Relaxed crystal structures

Ni3MnO6 (Cmmm), relaxed in r2SCAN+U:
{"group": "Cmmm", "cell": {"a": 6.968, "b": 9.411, "c": 2.904}, "sites": [["Mn", "2a", 0, 0, 0], ["Ni", "2b", 0.5, 0, 0], ["Ni", "4f", 0.25, 0.25, 0.5], ["O", "4j", 0, 0.1399, 0.5], ["O", "8p", 0.1922, 0.3722, 0]]}

ZnPt3O6 (Cmmm), relaxed in r2SCAN+U:
{"group": "Cmmm", "cell": {"a": 7.112, "b": 9.937, "c": 3.173}, "sites": [["Zn", "2a", 0, 0, 0], ["Pt", "2b", 0.5, 0, 0], ["Pt", "4f", 0.25, 0.25, 0.5], ["O", "4j", 0, 0.1493, 0.5], ["O", "8p", 0.211, 0.3723, 0]]}
